Relaxed crystal structures

LaAlN2 (I-42d), relaxed in r2SCAN+D4:
{"group": "I-42d", "cell": {"a": 5.553, "c": 7.245}, "sites": [["Al", "4a", 0, 0, 0], ["La", "4b", 0, 0, 0.5], ["N", "8d", 0.1703, 0.25, 0.125]]}

RaSiN2 (Cmce), relaxed in r2SCAN+D4:
{"group": "Cmce", "cell": {"a": 5.662, "b": 11.687, "c": 7.739}, "sites": [["Ra", "8f", 0, 0.3379, 0.0635], ["Si", "8f", 0, 0.0457, 0.1399], ["N", "8f", 0, 0.1001, 0.9258], ["N", "8e", 0.25, 0.0878, 0.25]]}

FrSiON (Cmce), relaxed in r2SCAN+D4:
{"group": "Cmce", "cell": {"a": 5.255, "b": 16.308, "c": 7.764}, "sites": [["Fr", "8f", 0, 0.3403, 0.0599], ["Si", "8f", 0, 0.0294, 0.1335], ["N", "8f", 0, 0.0716, 0.9289], ["O", "8e", 0.25, 0.0607, 0.25]]}

FrRaSiPN4 (Cmc21), relaxed in r2SCAN+D4:
{"group": "Cmc2_1", "cell": {"a": 5.515, "b": 13.003, "c": 7.646}, "sites": [["Ra", "4a", 0, 0.1035, 0.065], ["Fr", "4a", 0, 0.4302, 0.9425], ["P", "4a", 0, 0.7907, 0.1439], ["Si", "4a", 0, 0.7138, 0.8627], ["N", "4a", 0, 0.842, 0.9424], ["N", "4a", 0, 0.6676, 0.0791], ["N", "8b", 0.2396, 0.8232, 0.2567]]}

RaSiN2 (I-42d), relaxed in r2SCAN+D4:
{"group": "I-42d", "cell": {"a": 5.577, "c": 7.734}, "sites": [["Si", "4a", 0, 0, 0], ["Ra", "4b", 0, 0, 0.5], ["N", "8d", 0.0696, 0.25, 0.125]]}

RaBON (R-3c), relaxed in r2SCAN+D4:
{"group": "R-3c", "cell": {"a": 12.932, "c": 7.99}, "sites": [["Ra", "18e", 0.5489, 0, 0.25], ["B", "18e", 0.8906, 0, 0.25], ["O", "18e", 0.778, 0, 0.25], ["N", "18e", 0.1145, 0, 0.25]]}

RaBON (R3c), relaxed in r2SCAN+D4:
{"group": "R3c", "cell": {"a": 12.613, "c": 8.606}, "sites": [["Ra", "18b", 0.0363, 0.4703, 0], ["B", "18b", 0.1138, 0.004, 0.0632], ["O", "18b", 0.1108, 0.4397, 0.7088], ["N", "18b", 0.004, 0.1197, 0.5738]]}

AcBN2 (R-3c), relaxed in r2SCAN+rVV10:
{"group": "R-3c", "cell": {"a": 12.547, "c": 7.451}, "sites": [["Ac", "18e", 0.5472, 0, 0.25], ["B", "18e", 0.8835, 0, 0.25], ["N", "18e", 0.7646, 0, 0.25], ["N", "18e", 0.1185, 0, 0.25]]}

LiRa2PO2N2 (Cmc21), relaxed in r2SCAN+rVV10:
{"group": "Cmc2_1", "cell": {"a": 5.643, "b": 11.343, "c": 7.795}, "sites": [["Ra", "4a", 0, 0.1089, 0.065], ["Ra", "4a", 0, 0.4351, 0.922], ["P", "4a", 0, 0.8088, 0.11], ["Li", "4a", 0, 0.7057, 0.8413], ["N", "4a", 0, 0.8744, 0.9258], ["N", "4a", 0, 0.6666, 0.0961], ["O", "8b", 0.2244, 0.8561, 0.2196]]}

Ra2PO2N2H (Pnma), relaxed in r2SCAN+rVV10:
{"group": "Pnma", "cell": {"a": 7.887, "b": 5.933, "c": 10.467}, "sites": [["Ra", "4c", 0.6562, 0.25, 0.4266], ["Ra", "4c", 0.9955, 0.25, 0.6898], ["P", "4c", 0.2387, 0.25, 0.4164], ["N", "4c", 0.0279, 0.25, 0.4092], ["N", "4c", 0.3104, 0.25, 0.5574], ["O", "8d", 0.3047, 0.0387, 0.3365], ["H", "4c", 0.9856, 0.25, 0.3167]]}

Ra2PO2N2H (Cmc21), relaxed in r2SCAN+rVV10:
{"group": "Cmc2_1", "cell": {"a": 5.75, "b": 11.323, "c": 7.675}, "sites": [["Ra", "4a", 0, 0.1537, 0.065], ["Ra", "4a", 0, 0.4614, 0.876], ["P", "4a", 0, 0.8393, 0.085], ["H", "4a", 0, 0.6882, 0.9244], ["N", "4a", 0, 0.9097, 0.9074], ["N", "4a", 0, 0.69, 0.0575], ["O", "8b", 0.2239, 0.866, 0.1987]]}

RaLaSiO2N2H (Pnma), relaxed in r2SCAN+rVV10:
{"group": "Pnma", "cell": {"a": 7.69, "b": 5.704, "c": 9.953}, "sites": [["Ra", "4c", 0.6423, 0.25, 0.4239], ["La", "4c", 1.0145, 0.25, 0.6864], ["Si", "4c", 0.2294, 0.25, 0.4174], ["N", "4c", 0.0051, 0.25, 0.4103], ["N", "4c", 0.2943, 0.25, 0.5797], ["O", "8d", 0.3031, 0.0156, 0.3341], ["H", "4c", 0.9514, 0.25, 0.3166]]}

Ra2PO2N2H (Pnma), relaxed in r2SCAN+D4:
{"group": "Pnma", "cell": {"a": 7.9, "b": 5.944, "c": 10.501}, "sites": [["Ra", "4c", 0.656, 0.25, 0.4272], ["Ra", "4c", 0.9967, 0.25, 0.6896], ["P", "4c", 0.2385, 0.25, 0.4164], ["N", "4c", 0.0281, 0.25, 0.4095], ["N", "4c", 0.3103, 0.25, 0.5568], ["O", "8d", 0.304, 0.039, 0.3367], ["H", "4c", 0.986, 0.25, 0.3174]]}

Ra2VO2N2H (Pnma), relaxed in r2SCAN+D4:
{"group": "Pnma", "cell": {"a": 8.11, "b": 6.072, "c": 10.724}, "sites": [["Ra", "4c", 0.6527, 0.25, 0.436], ["Ra", "4c", 0.9882, 0.25, 0.6875], ["V", "4c", 0.2375, 0.25, 0.4141], ["N", "4c", 0.0093, 0.25, 0.4095], ["N", "4c", 0.2996, 0.25, 0.5639], ["O", "8d", 0.3178, 0.01, 0.3433], ["H", "4c", 0.9703, 0.25, 0.318]]}

Ra2PO2N2H (P212121), relaxed in r2SCAN+D4:
{"group": "P2_12_12_1", "cell": {"a": 7.896, "b": 5.956, "c": 10.431}, "sites": [["Ra", "4a", 0.6592, 0.2664, 0.1717], ["Ra", "4a", 0.9873, 0.2737, 0.4308], ["P", "4a", 0.2253, 0.2725, 0.161], ["N", "4a", 0.026, 0.2686, 0.1488], ["N", "4a", 0.3228, 0.0589, 0.0875], ["O", "4a", 0.2953, 0.2626, 0.3052], ["O", "4a", 0.3109, 0.4945, 0.1063], ["H", "4a", 0.3954, 0.1269, 0.0149]]}

Ra2PO2N2H (P212121), relaxed in r2SCAN+D4:
{"group": "P2_12_12_1", "cell": {"a": 7.803, "b": 6.01, "c": 10.697}, "sites": [["Ra", "4a", 0.6536, 0.2521, 0.1827], ["Ra", "4a", 0.9989, 0.2768, 0.4444], ["P", "4a", 0.2296, 0.2657, 0.1702], ["O", "4a", 0.0274, 0.2474, 0.1624], ["N", "4a", 0.3095, 0.0619, 0.0803], ["N", "4a", 0.306, 0.2578, 0.3075], ["O", "4a", 0.2802, 0.4891, 0.0998], ["H", "4a", 0.3774, 0.1366, 0.0104]]}
